Relaxed structures: Ag(111) on NaTaO3(120) (orthorhombic perovskite structure)

The metal film is strained to fit the substrate, and the learned potential PET-MAD placed it. DFT then relaxed the substrate's upper half and the film's two nearest planes, with the rest of the film rigid.

The substrate's slab alone (24 Na, 72 O and 24 Ta atoms), relaxed in r2SCAN+rVV10:
120
Lattice="0 -10.8696 0 13.4578 -5.4348 0 0 0 30.5351" pbc="T T F"
O 5.953 -8.476 5.5
O 5.953 -3.041 5.5
O 12.716 -13.527 5.554
O 12.716 -8.092 5.554
Na 3.781 -8.226 6.118
Na 3.781 -2.792 6.118
Na 10.524 -13.541 6.199
Na 10.524 -8.106 6.199
O 3.587 -11.441 6.743
O 3.587 -6.007 6.743
O 10.336 -10.326 6.775
O 10.336 -4.891 6.775
O 8.191 -12.22 6.868
O 8.191 -6.785 6.868
Ta 6.858 -13.55 6.979
Ta 0.262 -8.108 7.012
Ta 6.858 -8.115 6.979
Ta 0.262 -2.673 7.012
O 1.773 -9.252 7.057
O 1.773 -3.817 7.057
O 0.773 -6.357 7.475
O 0.773 -0.923 7.475
O 7.652 -9.653 7.7
O 7.652 -4.218 7.7
Ta 2.504 -10.9 8.044
Ta 9.204 -10.899 8.034
Ta 2.504 -5.465 8.044
Ta 9.204 -5.464 8.034
Na 12.231 -10.854 8.257
O 5.58 -7.69 8.258
Na 12.231 -5.42 8.257
O 5.58 -2.256 8.258
O 12.582 -14.026 8.396
O 12.582 -8.591 8.396
Na 5.71 -10.842 8.475
Na 5.71 -5.407 8.475
O 10.265 -12.407 8.657
O 10.265 -6.972 8.657
O 3.756 -9.712 8.953
O 3.756 -4.277 8.953
O 3.012 -6.991 9.247
O 3.012 -1.557 9.247
O 10.068 -9.651 9.373
O 10.068 -4.216 9.373
O 7.855 -11.33 9.793
O 7.855 -5.895 9.793
O 1.217 -10.447 9.888
O 1.217 -5.012 9.888
Ta 11.182 -13.587 9.986
Na 1.124 -8.166 10.043
Ta 4.419 -8.152 9.982
Ta 11.182 -8.152 9.986
Na 1.124 -2.732 10.043
Ta 4.419 -2.717 9.982
Na 8.068 -13.656 10.107
Na 8.068 -8.221 10.107
O 12.371 -12.011 10.298
O 12.371 -6.576 10.298
O 5.993 -9.293 10.545
O 5.993 -3.858 10.545
O 5.306 -12.017 10.796
O 5.306 -6.582 10.796
O 12.355 -14.748 11.019
O 12.355 -9.314 11.019
Na 3.228 -10.945 11.229
Na 3.228 -5.51 11.229
Ta 0.117 -10.87 11.331
Ta 6.882 -10.869 11.335
Na 10.184 -10.879 11.278
Ta 0.117 -5.435 11.331
Ta 6.882 -5.434 11.336
Na 10.185 -5.444 11.278
O 10.086 -13.159 11.43
O 10.086 -7.724 11.43
O 3.448 -8.611 11.527
O 3.449 -3.175 11.528
O 1.207 -6.948 11.938
O 1.207 -1.513 11.938
O 8.293 -9.711 12.07
O 8.293 -4.276 12.07
O 7.541 -12.43 12.368
O 7.54 -6.995 12.368
O 1.056 -9.704 12.659
O 1.056 -4.269 12.658
Na 5.566 -8.101 12.846
Na 5.567 -2.666 12.845
O 12.184 -11.302 12.936
O 12.184 -5.868 12.936
Na 12.507 -8.138 13.05
Na 12.509 -13.573 13.051
O 5.735 -10.396 13.06
O 5.736 -4.959 13.061
Ta 8.789 -13.621 13.275
Ta 2.085 -8.171 13.282
Ta 8.789 -8.187 13.275
Ta 2.084 -2.736 13.282
O 3.575 -12.274 13.572
O 3.576 -6.838 13.568
O 10.521 -14.511 13.848
O 10.521 -9.075 13.848
O 9.524 -11.972 14.258
Ta 4.441 -10.795 14.328
Ta 11.031 -10.826 14.312
O 9.523 -6.537 14.259
Ta 4.44 -5.36 14.327
Ta 11.031 -5.392 14.312
O 3.174 -9.404 14.457
O 0.935 -7.636 14.54
O 3.169 -3.971 14.458
O 0.932 -2.202 14.538
O 7.71 -8.726 14.579
O 7.709 -3.289 14.579
Na 0.736 -10.862 15.12
Na 0.74 -5.426 15.119
Na 7.509 -10.956 15.179
Na 7.507 -5.519 15.178
O 5.334 -11.223 15.795
O 12.02 -10.817 15.779
O 5.332 -5.788 15.794
O 12.02 -5.382 15.779

The substrate's slab alone (24 Na, 72 O and 24 Ta atoms), relaxed in r2SCAN+rVV10:
120
Lattice="0 -10.8696 0 13.4578 -5.4348 0 0 0 30.5351" pbc="T T F"
O 5.953 -8.476 5.5
O 5.953 -3.041 5.5
O 12.716 -13.527 5.554
O 12.716 -8.092 5.554
Na 3.781 -8.226 6.118
Na 3.781 -2.792 6.118
Na 10.524 -13.541 6.199
Na 10.524 -8.106 6.199
O 3.587 -11.441 6.743
O 3.587 -6.007 6.743
O 10.336 -10.326 6.775
O 10.336 -4.891 6.775
O 8.191 -12.22 6.868
O 8.191 -6.785 6.868
Ta 6.858 -13.55 6.979
Ta 0.262 -8.108 7.012
Ta 6.858 -8.115 6.979
Ta 0.262 -2.673 7.012
O 1.773 -9.252 7.057
O 1.773 -3.817 7.057
O 0.773 -6.357 7.475
O 0.773 -0.923 7.475
O 7.652 -9.653 7.7
O 7.652 -4.218 7.7
Ta 2.504 -10.9 8.044
Ta 9.204 -10.899 8.034
Ta 2.504 -5.465 8.044
Ta 9.204 -5.464 8.034
Na 12.231 -10.854 8.257
O 5.58 -7.69 8.258
Na 12.231 -5.42 8.257
O 5.58 -2.256 8.258
O 12.582 -14.026 8.396
O 12.582 -8.591 8.396
Na 5.71 -10.842 8.475
Na 5.71 -5.407 8.475
O 10.265 -12.407 8.657
O 10.265 -6.972 8.657
O 3.756 -9.712 8.953
O 3.756 -4.277 8.953
O 3.012 -6.991 9.247
O 3.012 -1.557 9.247
O 10.068 -9.651 9.373
O 10.068 -4.216 9.373
O 7.855 -11.33 9.793
O 7.855 -5.895 9.793
O 1.217 -10.447 9.888
O 1.217 -5.012 9.888
Ta 11.182 -13.587 9.986
Na 1.124 -8.166 10.043
Ta 4.419 -8.152 9.982
Ta 11.182 -8.152 9.986
Na 1.124 -2.732 10.043
Ta 4.419 -2.717 9.982
Na 8.068 -13.656 10.107
Na 8.068 -8.221 10.107
O 12.371 -12.011 10.298
O 12.371 -6.576 10.298
O 5.993 -9.293 10.545
O 5.993 -3.858 10.545
O 5.307 -12.02 10.798
O 5.307 -6.585 10.798
O 12.347 -14.755 11.015
O 12.347 -9.32 11.015
Na 3.234 -10.939 11.213
Na 3.234 -5.504 11.213
Ta 0.118 -10.871 11.332
Ta 6.884 -10.869 11.337
Na 10.187 -10.876 11.279
Ta 0.118 -5.436 11.332
Ta 6.884 -5.434 11.337
Na 10.187 -5.441 11.279
O 10.085 -13.157 11.429
O 10.085 -7.722 11.429
O 3.444 -8.615 11.523
O 3.444 -3.18 11.523
O 1.233 -6.931 11.944
O 1.233 -1.496 11.944
O 8.289 -9.706 12.07
O 8.289 -4.271 12.07
O 7.548 -12.423 12.374
O 7.548 -6.988 12.374
O 1.026 -9.678 12.65
O 1.026 -4.243 12.65
Na 5.59 -8.119 12.836
Na 5.59 -2.684 12.836
O 12.187 -11.316 12.932
O 12.187 -5.881 12.932
Na 12.523 -13.579 13.052
O 5.72 -10.401 13.06
Na 12.523 -8.144 13.052
O 5.72 -4.966 13.06
Ta 8.8 -13.618 13.275
Ta 2.095 -8.178 13.284
Ta 8.8 -8.183 13.275
Ta 2.095 -2.743 13.284
O 3.641 -6.924 13.612
O 3.641 -1.49 13.612
O 10.531 -14.517 13.837
O 10.531 -9.082 13.837
O 9.536 -11.974 14.266
Ta 4.441 -10.826 14.335
Ta 11.045 -10.829 14.311
O 9.536 -6.539 14.266
Ta 4.441 -5.391 14.335
Ta 11.045 -5.394 14.311
O 3.109 -9.494 14.446
O 3.109 -4.059 14.446
O 0.964 -7.61 14.545
O 0.964 -2.176 14.545
O 7.721 -8.725 14.578
O 7.721 -3.29 14.578
Na 0.773 -10.833 15.134
Na 0.773 -5.399 15.134
Na 7.518 -10.944 15.19
Na 7.518 -5.509 15.19
O 5.344 -11.19 15.812
O 12.044 -10.804 15.772
O 5.344 -5.755 15.812
O 12.044 -5.369 15.772

The strained film alone (80 Ag atoms), relaxed in r2SCAN+rVV10:
80
Lattice="0 -10.8696 0 13.4578 -5.4348 0 0 0 30.5351" pbc="T T F"
Ag 12.507 -15.572 17.902
Ag 9.816 -14.485 17.902
Ag 7.124 -13.399 17.902
Ag 11.835 -12.583 17.902
Ag 4.433 -12.312 17.902
Ag 9.143 -11.496 17.902
Ag 1.741 -11.225 17.902
Ag 6.451 -10.409 17.902
Ag 11.162 -9.594 17.902
Ag 3.76 -9.322 17.902
Ag 8.47 -8.507 17.902
Ag 1.068 -8.235 17.902
Ag 13.18 -7.692 17.902
Ag 5.779 -7.42 17.902
Ag 10.489 -6.605 17.902
Ag 3.087 -6.333 17.902
Ag 7.797 -5.518 17.902
Ag 0.395 -5.246 17.902
Ag 5.106 -4.431 17.902
Ag 2.414 -3.344 17.902
Ag 11.54 -14.231 20.222
Ag 8.848 -13.144 20.222
Ag 6.157 -12.057 20.222
Ag 10.867 -11.242 20.222
Ag 3.465 -10.97 20.222
Ag 8.175 -10.155 20.222
Ag 0.773 -9.883 20.222
Ag 12.886 -9.339 20.222
Ag 5.484 -9.068 20.222
Ag 10.194 -8.252 20.222
Ag 2.792 -7.981 20.222
Ag 7.502 -7.165 20.222
Ag 0.101 -6.894 20.222
Ag 12.213 -6.35 20.222
Ag 4.811 -6.079 20.222
Ag 9.521 -5.263 20.222
Ag 2.119 -4.992 20.222
Ag 6.83 -4.176 20.222
Ag 4.138 -3.089 20.222
Ag 1.446 -2.002 20.222
Ag 13.257 -13.98 22.543
Ag 10.565 -12.893 22.543
Ag 7.874 -11.806 22.543
Ag 12.584 -10.991 22.543
Ag 5.182 -10.719 22.543
Ag 9.892 -9.904 22.543
Ag 2.491 -9.632 22.543
Ag 7.201 -8.817 22.543
Ag 11.911 -8.002 22.543
Ag 4.509 -7.73 22.543
Ag 9.22 -6.915 22.543
Ag 1.818 -6.643 22.543
Ag 6.528 -5.828 22.543
Ag 11.238 -5.013 22.543
Ag 3.836 -4.741 22.543
Ag 8.547 -3.926 22.543
Ag 1.145 -3.654 22.543
Ag 5.855 -2.839 22.543
Ag 3.164 -1.752 22.543
Ag 0.472 -0.665 22.543
Ag 12.808 -15.611 24.895
Ag 10.117 -14.524 24.895
Ag 7.425 -13.437 24.895
Ag 12.135 -12.621 24.895
Ag 4.734 -12.35 24.895
Ag 9.444 -11.534 24.895
Ag 2.042 -11.263 24.895
Ag 6.752 -10.447 24.895
Ag 11.462 -9.632 24.895
Ag 4.061 -9.361 24.895
Ag 8.771 -8.545 24.895
Ag 1.369 -8.274 24.895
Ag 6.079 -7.458 24.895
Ag 10.79 -6.643 24.895
Ag 3.388 -6.371 24.895
Ag 8.098 -5.556 24.895
Ag 0.696 -5.284 24.895
Ag 5.406 -4.469 24.895
Ag 2.715 -3.382 24.895
Ag 0.023 -2.295 24.895
